Relaxed structures from a DFT study of interstitial H in amorphous In-Ga-Zn oxide (In:Ga:Zn = 5:1:3)

They can include metastable forms and reference structures, such as a clean host or a free molecule. Learned potentials proposed many of the starting structures, and made any amorphous part.

A periodic cell (Ga8HIn40O96Zn24, charge +1), relaxed in r2SCAN:
169
Lattice="12.9606 0 0 0 12.9606 0 0 0 12.9606" pbc="T T T"
O 10.602 2.232 0.097
In 6.445 3.997 0.392
In 2.245 7 0.408
Zn 8.064 11.615 0.372
In 11.528 0.322 0.528
O 1.902 4.88 0.459
O 4.501 10.394 0.605
H 4.723 1.909 0.706
Zn 11.289 3.942 0.738
O 6.669 7.651 0.844
O 8.968 9.864 0.837
O 0.478 0.994 0.898
Ga 3.385 3.751 0.908
O 4.675 5.088 0.874
O 10.525 5.773 1.052
Zn 1.203 11.939 1.075
O 6.528 12.663 1.166
O 9.849 12.294 1.315
O 5.188 2.433 1.395
O 11.661 9.049 1.579
Zn 3.009 9.579 1.696
O 0.645 6.894 1.781
O 2.827 12.867 1.798
Zn 11.644 7.093 1.999
O 3.514 7.575 2.043
Ga 10.428 10.513 1.953
O 12.432 3.651 2.22
O 7.216 4.86 2.219
Zn 5.411 11.271 2.228
In 5.416 6.41 2.319
Zn 1.674 1.457 2.395
In 1.008 4.9 2.414
Zn 9.153 5.464 2.439
In 7.835 8.752 2.406
O 1.463 10.497 2.501
O 2.613 3.267 2.553
Zn 9.432 0.635 2.669
In 6.082 1.111 2.78
O 11.895 11.311 2.872
O 11.211 1.305 3.085
O 8.016 1.766 3.263
O 3.981 10.21 3.337
O 8.821 7.099 3.43
O 9.477 9.827 3.42
O 6.804 10.401 3.369
In 12.826 9.486 3.51
Ga 11.554 2.992 3.683
Zn 7.354 3.631 3.722
O 6.208 7.726 3.707
In 2.772 11.954 3.712
O 10.058 4.123 3.818
O 5.007 12.675 3.761
In 2.662 7.248 3.927
O 11.722 7.528 3.921
O 1.074 0.517 4.027
O 4.317 5.674 4.11
O 5.726 2.633 4.334
In 3.933 3.637 4.292
O 1.422 5.598 4.276
In 11.767 12.646 4.381
O 9.616 12.591 4.483
In 5.278 9.376 4.683
O 1.15 8.374 4.837
In 8.323 10.991 4.831
In 10.054 8.334 4.868
Zn 8.517 1.071 5.155
O 12.647 2.974 5.184
In 7.477 6.834 5.194
O 7.502 4.712 5.368
O 11.503 9.886 5.372
O 2.391 2.975 5.464
O 3.8 8.086 5.538
O 8.021 8.951 5.522
Ga 0.85 1.536 5.564
Zn 12.704 7.091 5.569
O 3.158 12.242 5.73
In 9.643 4.54 5.779
In 5.194 12.571 5.877
O 7.312 12.637 5.875
In 1.09 4.533 6.034
O 12.425 0.267 6.229
O 9.448 6.674 6.227
O 8.639 2.494 6.358
In 4.428 6.168 6.377
O 12.203 5.462 6.459
O 5.519 10.458 6.494
O 4.652 4.096 6.592
In 6.516 3.11 6.697
O 1.161 10.534 6.728
In 2.071 8.59 6.807
O 2.357 6.238 6.897
O 6.214 7.098 6.87
Ga 12.395 9.983 6.958
O 5.2 1.363 7.11
O 1.776 1.369 7.193
Zn 3.506 2.483 7.161
Zn 7.216 9.546 7.175
O 8.769 10.74 7.324
O 12.916 8.226 7.446
In 1.944 12.245 7.473
Zn 8.035 12.496 7.74
O 9.942 4.377 7.811
Zn 11.651 0.015 7.995
O 1.122 4.106 8.259
O 11.545 10.968 8.273
In 9.308 2.428 8.441
In 11.989 4.534 8.358
In 9.569 6.51 8.372
O 3.129 8.92 8.544
O 9.69 0.355 8.575
Ga 9.916 10.175 8.625
In 4.677 10.298 8.59
O 7.175 2.831 8.725
O 10.34 8.415 8.73
O 3.642 12.07 8.655
O 11.843 2.487 8.893
In 2.332 5.769 8.945
O 6.533 12.167 8.942
In 6.285 7.167 8.994
O 6.517 9.258 8.959
O 0.496 12.918 9.04
In 1.142 2.043 9.079
O 4.431 6.213 9.136
In 4.977 0.652 9.166
O 3.423 2.177 9.232
O 7.849 5.85 9.285
O 11.259 6.047 9.621
In 12.345 8.041 9.566
O 1.25 7.154 10.012
Zn 7.198 10.914 10.206
O 9.283 10.678 10.302
In 7.46 4.027 10.432
O 9.446 2.941 10.505
O 0.456 9.843 10.495
Zn 9.713 12.617 10.493
In 2.39 8.843 10.594
Zn 3.872 3.136 10.827
O 2.76 4.831 10.791
O 4.178 10.043 10.805
In 0.169 11.894 10.821
In 11.527 2.499 11.015
Ga 4.462 5.916 11.02
O 0.75 2.465 11.101
O 11.437 0.305 11.224
O 5.437 4.333 11.217
O 6.114 7.183 11.164
O 4.973 0.296 11.256
Zn 1.062 4.357 11.697
O 9.087 7.533 11.715
O 11.87 7.897 11.652
In 10.731 6.211 11.814
O 8.365 12.956 11.844
O 12.023 4.486 11.899
O 3.676 7.378 11.882
Zn 8.963 9.426 11.854
O 7.046 10.181 11.94
O 1.947 12.411 11.896
In 3.862 11.732 12.057
Zn 8.932 1.876 12.178
O 7.125 2.455 12.174
Zn 6.503 0.612 12.309
O 7.975 5.049 12.298
Ga 7.54 6.813 12.305
In 5.374 8.913 12.265
Zn 1.756 1.34 12.409
O 3.307 2.466 12.578
In 12.772 9.333 12.763
O 1.864 9.027 12.854
O 12.543 11.403 12.894

A periodic cell (Ga8HIn40O96Zn24, charge +1), relaxed in HSE06:
169
Lattice="12.9606 0 0 0 12.9606 0 0 0 12.9606" pbc="T T T"
O 10.621 2.225 0.071
In 11.523 0.303 0.443
In 6.441 4.002 0.389
In 2.258 7.002 0.427
Zn 8.085 11.643 0.387
O 1.916 4.889 0.454
O 4.49 10.392 0.584
H 4.706 1.922 0.667
Zn 11.306 3.934 0.738
O 0.452 0.972 0.894
Ga 3.388 3.75 0.903
O 4.684 5.079 0.901
O 6.675 7.653 0.852
O 8.967 9.894 0.85
O 10.533 5.77 1.054
Zn 1.18 11.933 1.103
O 6.531 12.668 1.163
O 9.893 12.312 1.331
O 5.186 2.424 1.357
O 11.672 9.064 1.576
Zn 3.009 9.584 1.702
O 0.652 6.873 1.779
O 2.797 12.865 1.825
Zn 11.658 7.101 2.001
Ga 10.441 10.52 1.969
O 3.511 7.571 2.063
O 12.424 3.675 2.247
O 7.219 4.859 2.209
Zn 5.412 11.277 2.218
In 5.423 6.413 2.324
Zn 1.643 1.451 2.403
In 1.017 4.893 2.399
Zn 9.156 5.47 2.449
In 7.837 8.756 2.402
O 2.607 3.259 2.536
O 1.456 10.484 2.525
Zn 9.448 0.668 2.676
In 6.058 1.12 2.757
O 11.89 11.294 2.934
O 11.188 1.359 3.165
O 7.985 1.762 3.261
O 3.986 10.231 3.329
O 8.805 7.111 3.431
O 9.476 9.822 3.417
O 6.803 10.386 3.355
In 12.822 9.481 3.536
Ga 11.56 3.041 3.728
Zn 7.288 3.637 3.718
O 6.203 7.728 3.711
In 2.771 11.958 3.717
O 5.023 12.68 3.758
O 10.062 4.157 3.853
In 2.664 7.234 3.936
O 11.717 7.531 3.927
O 1.063 0.532 4.048
O 4.346 5.667 4.118
O 1.511 5.543 4.247
O 5.669 2.639 4.287
In 3.896 3.65 4.274
In 11.753 12.685 4.38
O 9.6 12.588 4.478
In 5.264 9.377 4.663
O 1.153 8.353 4.841
In 8.312 10.989 4.798
In 10.041 8.327 4.857
Zn 8.472 1.063 5.141
O 12.668 3.008 5.21
In 7.469 6.853 5.198
O 7.459 4.727 5.361
O 11.507 9.816 5.404
O 2.403 2.986 5.487
O 3.797 8.087 5.524
O 8.029 8.963 5.517
Ga 0.838 1.551 5.577
Zn 12.673 7.141 5.614
O 3.167 12.246 5.72
In 9.555 4.528 5.785
In 5.196 12.57 5.864
O 7.308 12.602 5.874
In 1.117 4.557 6.034
O 12.402 0.289 6.225
O 9.433 6.665 6.232
In 4.441 6.161 6.347
O 8.579 2.49 6.361
O 12.271 5.496 6.492
O 5.499 10.451 6.473
O 4.663 4.1 6.617
In 6.496 3.117 6.731
O 1.163 10.539 6.723
In 2.076 8.593 6.797
O 2.39 6.237 6.896
O 6.208 7.086 6.869
Ga 12.403 9.986 6.975
O 5.21 1.348 7.117
O 1.771 1.362 7.194
Zn 3.512 2.479 7.164
Zn 7.202 9.568 7.161
O 8.765 10.72 7.365
O 12.941 8.242 7.47
In 1.95 12.246 7.457
Zn 8.036 12.48 7.743
O 9.966 4.36 7.782
Zn 11.652 0.013 7.995
O 1.142 4.107 8.262
In 12.008 4.531 8.34
O 11.539 10.968 8.274
In 9.287 2.443 8.44
In 9.591 6.501 8.368
O 3.109 8.92 8.535
O 9.681 0.383 8.569
Ga 9.927 10.155 8.642
In 4.658 10.27 8.569
O 3.637 12.04 8.636
O 7.188 2.885 8.732
O 10.363 8.399 8.743
O 11.872 2.506 8.903
In 2.348 5.768 8.935
O 6.485 9.244 8.938
O 6.531 12.165 8.948
In 6.287 7.159 8.989
O 0.512 12.912 9.038
In 1.144 2.042 9.076
In 4.954 0.611 9.163
O 3.43 2.15 9.237
O 4.435 6.232 9.154
O 7.868 5.874 9.284
O 11.268 6.029 9.613
In 12.36 8.018 9.57
O 1.266 7.147 9.996
Zn 7.197 10.874 10.183
O 9.284 10.669 10.308
In 7.46 4.052 10.439
O 9.456 2.953 10.492
O 0.467 9.835 10.495
Zn 9.707 12.612 10.479
In 2.386 8.827 10.591
Zn 3.868 3.143 10.821
O 2.765 4.836 10.777
O 4.162 10.023 10.795
In 0.198 11.881 10.807
In 11.534 2.509 11.001
Ga 4.462 5.921 11.022
O 0.751 2.457 11.095
O 4.982 0.263 11.249
O 11.452 0.296 11.191
O 5.436 4.342 11.219
O 6.122 7.194 11.164
O 11.899 7.881 11.649
Zn 1.074 4.348 11.694
In 10.752 6.215 11.824
O 9.107 7.525 11.76
O 8.387 0.008 11.856
O 12.024 4.485 11.898
O 3.683 7.372 11.9
Zn 8.948 9.424 11.872
O 7.037 10.16 11.928
O 1.958 12.403 11.89
In 3.86 11.711 12.028
Zn 8.935 1.899 12.158
O 7.128 2.468 12.175
Zn 6.511 0.618 12.297
O 7.951 5.056 12.293
Ga 7.54 6.82 12.309
In 5.37 8.912 12.254
Zn 1.749 1.327 12.412
O 3.297 2.469 12.575
In 12.775 9.326 12.759
O 1.853 9.004 12.853
O 12.55 11.389 12.874

A periodic cell (Ga8HIn40O96Zn24, charge +1), relaxed in r2SCAN:
169
Lattice="12.9606 0 0 0 12.9606 0 0 0 12.9606" pbc="T T T"
O 10.517 2.247 0.074
In 6.575 4.022 0.446
O 2.104 4.718 0.425
In 2.276 6.934 0.408
Zn 8.056 11.665 0.429
In 11.482 0.37 0.528
Zn 11.238 3.946 0.732
O 4.535 10.35 0.681
O 6.682 7.692 0.833
O 8.973 9.88 0.833
O 0.459 0.965 0.914
Ga 3.67 3.559 0.918
O 4.77 5.077 0.871
O 10.518 5.781 1.049
O 5.286 2.416 1.195
O 9.827 12.314 1.315
O 6.559 12.699 1.273
Zn 0.906 11.809 1.368
O 11.698 9.015 1.596
O 2.776 12.619 1.576
O 0.668 6.707 1.731
Zn 3.037 9.518 1.743
Ga 10.447 10.5 1.921
Zn 11.709 7.038 1.997
O 3.516 7.529 2.056
O 12.426 3.638 2.178
Zn 1.795 1.339 2.298
In 1.131 4.72 2.31
O 7.292 4.9 2.252
In 5.46 6.44 2.303
Zn 5.442 11.283 2.279
In 7.851 8.789 2.395
O 2.751 3.078 2.485
Zn 9.204 5.487 2.475
O 1.49 10.391 2.642
Zn 9.37 0.655 2.669
In 5.965 1.227 2.795
O 11.973 11.337 2.763
O 11.189 1.284 3.034
O 7.959 1.77 3.288
O 8.836 7.133 3.43
O 9.512 9.861 3.42
O 4.027 10.194 3.366
O 6.83 10.43 3.402
In 12.823 9.416 3.547
Ga 11.567 2.967 3.645
Zn 7.343 3.648 3.735
O 6.246 7.771 3.689
In 2.803 11.896 3.719
O 10.084 4.111 3.809
O 4.927 12.732 3.752
O 1.164 0.459 3.939
O 11.732 7.483 3.935
In 2.707 7.166 3.953
O 4.459 5.7 4.132
O 1.733 5.327 4.164
In 3.881 3.716 4.303
In 11.727 12.61 4.33
O 5.684 2.698 4.351
O 9.6 12.596 4.48
In 5.31 9.37 4.732
In 10.052 8.335 4.843
O 1.157 8.232 4.851
In 8.321 10.996 4.859
O 12.689 2.914 5.115
Zn 8.47 1.063 5.162
In 7.486 6.842 5.179
O 11.54 9.896 5.307
O 2.397 2.894 5.444
O 7.508 4.721 5.373
Ga 0.899 1.473 5.493
O 3.82 8.078 5.553
O 8.05 8.973 5.562
Zn 12.647 7.11 5.662
O 3.145 12.231 5.737
In 9.64 4.528 5.764
In 5.176 12.566 5.9
O 7.304 12.631 5.919
In 1.089 4.486 5.975
O 12.447 0.225 6.144
O 9.472 6.671 6.204
O 8.629 2.498 6.345
O 12.209 5.404 6.399
In 4.446 6.163 6.409
O 5.535 10.479 6.515
O 4.607 4.091 6.614
In 6.486 3.117 6.689
O 1.169 10.5 6.673
O 2.341 6.226 6.847
O 6.242 7.066 6.85
In 2.097 8.578 6.809
Ga 12.4 9.971 6.922
O 5.181 1.364 7.12
Zn 3.484 2.429 7.114
O 1.75 1.327 7.177
Zn 7.23 9.564 7.235
O 12.896 8.211 7.424
O 8.765 10.752 7.422
In 1.929 12.203 7.476
O 9.939 4.383 7.794
Zn 7.998 12.48 7.815
Zn 11.62 12.943 7.908
O 1.119 4.094 8.213
O 11.545 10.957 8.196
In 11.987 4.542 8.332
In 9.29 2.431 8.417
In 9.559 6.513 8.351
O 9.697 0.363 8.575
O 3.114 8.971 8.564
O 3.652 12.068 8.612
O 7.166 2.87 8.703
O 10.345 8.406 8.706
Ga 9.936 10.18 8.7
In 4.712 10.313 8.692
O 11.824 2.507 8.878
In 2.3 5.787 8.899
O 6.461 9.21 8.945
In 1.068 2.02 9.036
In 6.281 7.17 8.972
O 6.487 12.283 9.027
O 0.419 12.901 8.983
O 4.41 6.228 9.1
In 4.884 0.667 9.216
O 3.371 2.159 9.215
O 7.85 5.871 9.29
O 11.245 6.035 9.609
In 12.32 8.029 9.571
O 1.246 7.185 9.958
In 7.448 4.057 10.411
O 9.696 10.677 10.446
O 9.431 2.952 10.475
O 0.419 9.827 10.514
Zn 9.787 12.599 10.493
Zn 3.87 3.313 10.608
In 2.378 8.863 10.608
O 2.718 4.887 10.758
Zn 6.88 11.795 10.801
In 0.118 11.879 10.783
O 4.103 10.13 10.896
In 11.494 2.556 11.001
Ga 4.466 5.981 10.999
O 0.721 2.528 11.058
O 5.408 4.375 11.159
O 6.096 7.226 11.16
O 11.467 0.367 11.253
O 5.037 0.155 11.409
O 1.97 12.543 11.539
Zn 1.053 4.392 11.721
O 9.081 7.606 11.712
O 11.931 7.812 11.666
In 10.679 6.22 11.817
Zn 8.922 9.524 11.787
O 8.292 12.906 11.759
O 12.013 4.503 11.914
O 3.652 7.401 11.87
O 7.045 10.309 11.957
Zn 8.886 1.803 12.062
O 7.134 2.512 12.099
In 5.396 8.999 12.219
Zn 1.53 1.276 12.305
O 7.997 5.105 12.262
Ga 7.539 6.869 12.29
In 3.665 11.751 12.336
H 3.947 1.657 12.409
O 3.28 2.367 12.398
Zn 6.199 0.955 12.736
In 12.757 9.315 12.733
O 1.848 9.001 12.915
O 12.545 11.4 12.894

A periodic cell (Ga8HIn40O96Zn24, charge +1), relaxed in HSE06:
169
Lattice="12.9606 0 0 0 12.9606 0 0 0 12.9606" pbc="T T T"
O 10.612 2.237 0.056
In 11.494 0.304 0.433
In 6.511 3.996 0.448
In 2.316 6.919 0.42
Zn 8.072 11.642 0.375
O 2.083 4.734 0.452
O 4.487 10.387 0.597
Zn 11.31 3.941 0.744
O 4.732 5.155 0.819
O 6.685 7.68 0.848
O 8.981 9.894 0.846
O 0.424 0.967 0.906
Ga 3.637 3.612 0.99
O 10.535 5.768 1.051
Zn 1.092 11.89 1.181
O 6.522 12.679 1.165
O 9.877 12.314 1.326
O 5.23 2.621 1.423
O 11.694 9.047 1.588
O 0.648 6.727 1.658
Zn 3.007 9.555 1.71
O 2.756 12.808 1.78
Zn 11.703 7.069 2
Ga 10.45 10.516 1.959
O 3.503 7.555 2.076
O 12.444 3.652 2.235
O 7.259 4.907 2.249
Zn 5.415 11.302 2.228
In 1.109 4.788 2.346
In 5.442 6.413 2.317
Zn 1.656 1.418 2.397
In 7.841 8.77 2.402
Zn 9.185 5.488 2.472
O 2.671 3.171 2.554
O 1.458 10.449 2.56
Zn 9.413 0.682 2.657
In 5.978 1.199 2.69
O 11.904 11.307 2.905
O 11.162 1.364 3.154
O 7.943 1.769 3.228
O 3.998 10.241 3.326
O 8.816 7.135 3.437
O 9.485 9.837 3.416
O 6.802 10.399 3.361
In 12.815 9.48 3.556
Ga 11.567 3.041 3.716
Zn 7.273 3.642 3.718
O 6.207 7.738 3.706
In 2.773 11.949 3.714
O 4.99 12.735 3.73
O 10.083 4.17 3.851
O 11.731 7.529 3.922
O 1.068 0.509 4.038
In 2.679 7.193 3.953
O 4.374 5.649 4.121
O 1.534 5.494 4.2
In 3.929 3.633 4.309
O 5.709 2.621 4.425
In 11.718 12.687 4.364
O 9.574 12.599 4.463
In 5.264 9.379 4.667
O 1.16 8.323 4.84
In 10.045 8.329 4.846
In 8.305 10.997 4.798
Zn 8.424 1.077 5.105
O 12.676 2.994 5.196
In 7.474 6.862 5.193
O 7.459 4.744 5.361
O 11.512 9.826 5.392
O 2.409 2.968 5.487
O 3.807 8.082 5.526
O 8.039 8.976 5.52
Ga 0.829 1.529 5.565
Zn 12.67 7.136 5.618
O 3.167 12.234 5.722
In 9.547 4.525 5.779
In 5.19 12.594 5.842
O 7.295 12.611 5.882
In 1.122 4.546 6.009
O 12.38 0.281 6.205
O 9.443 6.67 6.227
O 8.58 2.492 6.34
In 4.453 6.163 6.369
O 12.282 5.486 6.478
O 5.493 10.462 6.476
In 6.475 3.097 6.697
O 4.645 4.108 6.65
O 1.161 10.535 6.715
In 2.077 8.591 6.792
O 2.385 6.243 6.877
O 6.216 7.111 6.869
Ga 12.401 9.985 6.972
O 5.186 1.332 7.144
O 1.75 1.344 7.185
Zn 3.497 2.462 7.157
Zn 7.192 9.571 7.158
O 8.742 10.736 7.387
O 12.932 8.241 7.465
In 1.95 12.238 7.462
O 9.973 4.36 7.774
Zn 8.006 12.495 7.755
Zn 11.633 0.005 7.977
O 1.149 4.11 8.25
In 12.014 4.54 8.33
O 11.532 10.962 8.269
In 9.268 2.45 8.421
In 9.59 6.498 8.363
O 3.098 8.925 8.539
O 9.672 0.39 8.567
Ga 9.916 10.156 8.642
In 4.649 10.271 8.572
O 7.18 2.892 8.709
O 10.353 8.401 8.736
O 3.623 12.036 8.662
O 11.881 2.518 8.906
In 2.334 5.794 8.919
O 6.481 9.259 8.945
In 6.294 7.168 8.988
O 6.521 12.197 9.004
O 0.484 12.907 9.024
In 1.111 2.039 9.057
O 4.427 6.259 9.144
In 4.928 0.606 9.198
O 3.392 2.13 9.219
O 7.867 5.878 9.282
O 11.268 6.03 9.61
In 12.35 8.024 9.567
O 1.254 7.157 9.995
Zn 7.205 10.871 10.191
O 9.29 10.674 10.315
In 7.449 4.05 10.431
O 9.457 2.961 10.474
O 0.468 9.826 10.501
Zn 9.691 12.625 10.475
Zn 3.876 3.263 10.646
In 2.388 8.824 10.604
O 2.747 4.868 10.766
O 4.16 10.039 10.808
In 0.17 11.862 10.789
In 11.525 2.532 10.997
Ga 4.486 5.95 11.021
O 0.752 2.479 11.091
O 11.447 0.301 11.191
O 5.421 4.348 11.15
O 6.125 7.206 11.162
O 4.882 0.364 11.349
O 11.862 7.909 11.637
Zn 1.086 4.362 11.73
O 8.362 0.016 11.849
In 10.754 6.221 11.829
O 9.102 7.523 11.751
O 1.944 12.418 11.805
O 12.042 4.498 11.908
O 3.686 7.387 11.885
Zn 8.967 9.421 11.874
O 7.048 10.17 11.941
Zn 8.929 1.9 12.131
O 7.129 2.49 12.137
In 3.821 11.704 12.068
Zn 6.486 0.66 12.345
O 7.946 5.062 12.288
Ga 7.538 6.826 12.315
In 5.379 8.927 12.261
Zn 1.616 1.279 12.367
H 4.013 1.695 12.456
O 3.322 2.384 12.477
In 12.794 9.302 12.767
O 1.862 8.957 12.877
O 12.547 11.377 12.88

A periodic cell (Ga8HIn40O96Zn24, charge +1), relaxed in r2SCAN:
169
Lattice="12.9606 0 0 0 12.9606 0 0 0 12.9606" pbc="T T T"
O 10.492 2.216 0.071
In 6.573 4.049 0.433
O 2.067 4.762 0.432
In 2.259 6.946 0.402
Zn 8 11.72 0.41
In 11.476 0.329 0.456
O 4.503 10.39 0.629
Zn 11.15 3.955 0.704
O 6.676 7.696 0.817
O 8.939 9.914 0.83
O 0.4 1.373 0.887
Ga 3.661 3.546 0.891
O 4.754 5.086 0.856
O 10.512 5.784 1.047
O 6.472 12.744 1.211
H 0.027 2.224 1.259
O 5.343 2.484 1.332
O 9.841 12.308 1.314
Zn 0.837 11.611 1.528
O 11.684 9.037 1.56
Zn 3.061 9.511 1.719
O 2.554 12.569 1.684
O 0.65 6.736 1.751
Ga 10.436 10.505 1.906
Zn 11.694 7.06 1.974
O 12.459 3.545 2.076
O 3.508 7.531 2.051
O 7.295 4.916 2.247
Zn 5.444 11.31 2.241
In 1.113 4.743 2.306
In 5.442 6.44 2.29
Zn 1.912 1.309 2.374
In 7.844 8.8 2.376
O 2.743 3.093 2.493
Zn 9.192 5.507 2.469
Zn 9.42 0.661 2.66
In 6.047 1.203 2.825
O 1.517 10.242 2.754
O 12.022 11.332 2.754
O 11.246 1.274 3.008
O 8.024 1.779 3.298
O 4.074 10.214 3.32
O 8.832 7.15 3.418
O 9.53 9.865 3.412
O 6.841 10.453 3.376
Ga 11.587 2.964 3.62
In 12.795 9.357 3.581
Zn 7.358 3.652 3.715
O 6.241 7.77 3.673
O 4.899 12.762 3.744
O 10.145 4.139 3.785
In 2.787 11.84 3.773
In 2.684 7.167 3.942
O 11.708 7.471 3.93
O 1.145 0.449 3.978
O 4.433 5.685 4.117
O 1.672 5.351 4.158
In 3.921 3.682 4.297
In 11.771 12.609 4.333
O 5.74 2.682 4.398
O 9.643 12.591 4.465
In 5.32 9.374 4.714
In 10.036 8.336 4.848
In 8.334 11.003 4.836
O 1.133 8.188 4.89
O 12.713 2.93 5.078
Zn 8.536 1.06 5.172
In 7.484 6.835 5.163
O 11.53 9.893 5.308
O 2.412 2.903 5.443
O 7.547 4.719 5.35
Ga 0.901 1.485 5.516
O 3.814 8.086 5.525
O 8.04 8.98 5.537
Zn 12.627 7.085 5.676
In 9.678 4.531 5.754
O 3.175 12.187 5.764
In 5.204 12.576 5.875
O 7.335 12.635 5.894
In 1.097 4.493 5.972
O 12.432 0.26 6.157
O 9.472 6.673 6.196
O 8.67 2.505 6.336
O 12.188 5.378 6.395
In 4.44 6.165 6.386
O 5.559 10.488 6.491
O 4.626 4.096 6.6
O 1.165 10.509 6.642
In 6.505 3.111 6.659
O 2.343 6.215 6.845
O 6.242 7.05 6.833
In 2.093 8.574 6.805
Ga 12.404 9.971 6.917
O 5.184 1.364 7.095
Zn 3.496 2.457 7.132
O 1.772 1.323 7.179
Zn 7.249 9.559 7.223
O 12.891 8.214 7.426
O 8.788 10.737 7.42
In 1.945 12.192 7.487
O 9.936 4.382 7.795
Zn 8.008 12.459 7.81
Zn 11.628 12.946 7.916
O 1.11 4.082 8.198
O 11.56 10.957 8.193
In 11.982 4.526 8.337
In 9.549 6.502 8.345
In 9.292 2.424 8.417
O 3.115 9.01 8.535
O 9.707 0.353 8.564
O 7.168 2.855 8.68
O 10.348 8.39 8.689
Ga 9.955 10.168 8.704
In 4.743 10.333 8.665
O 3.635 12.069 8.668
O 11.82 2.492 8.879
In 2.31 5.749 8.895
O 6.467 9.193 8.917
In 1.097 2.021 9.045
In 6.274 7.158 8.962
O 6.485 12.257 8.985
O 0.444 12.901 8.98
O 4.396 6.249 9.094
In 4.905 0.684 9.175
O 3.397 2.186 9.224
O 7.845 5.861 9.293
O 11.242 6.028 9.604
In 12.315 8.016 9.558
O 1.25 7.186 9.912
In 7.427 4.034 10.405
O 9.408 2.919 10.485
O 0.431 9.847 10.549
O 9.793 10.639 10.463
Zn 9.813 12.566 10.462
In 2.39 8.835 10.574
Zn 3.856 3.228 10.765
O 2.721 4.87 10.755
In 0.166 11.909 10.788
Zn 6.846 11.907 10.839
O 4.111 10.09 10.85
In 11.482 2.545 10.997
Ga 4.447 5.967 10.99
O 0.719 2.52 11.057
O 11.499 0.35 11.236
O 5.42 4.394 11.151
O 6.094 7.23 11.152
O 5.134 0.059 11.32
O 1.958 12.6 11.623
Zn 1.057 4.375 11.724
O 9.084 7.623 11.721
O 11.957 7.79 11.657
O 8.373 12.87 11.731
In 10.666 6.221 11.795
Zn 8.894 9.552 11.782
O 11.988 4.491 11.909
O 3.637 7.401 11.856
O 7.035 10.33 11.922
Zn 8.804 1.771 12.071
O 7.055 2.49 12.1
In 5.413 9.003 12.205
In 3.691 11.726 12.184
Zn 1.763 1.403 12.313
O 8.022 5.104 12.252
Ga 7.54 6.867 12.27
O 3.413 2.365 12.465
In 12.753 9.327 12.698
Zn 5.753 1.164 12.778
O 1.84 9.016 12.926
O 12.599 11.46 12.949
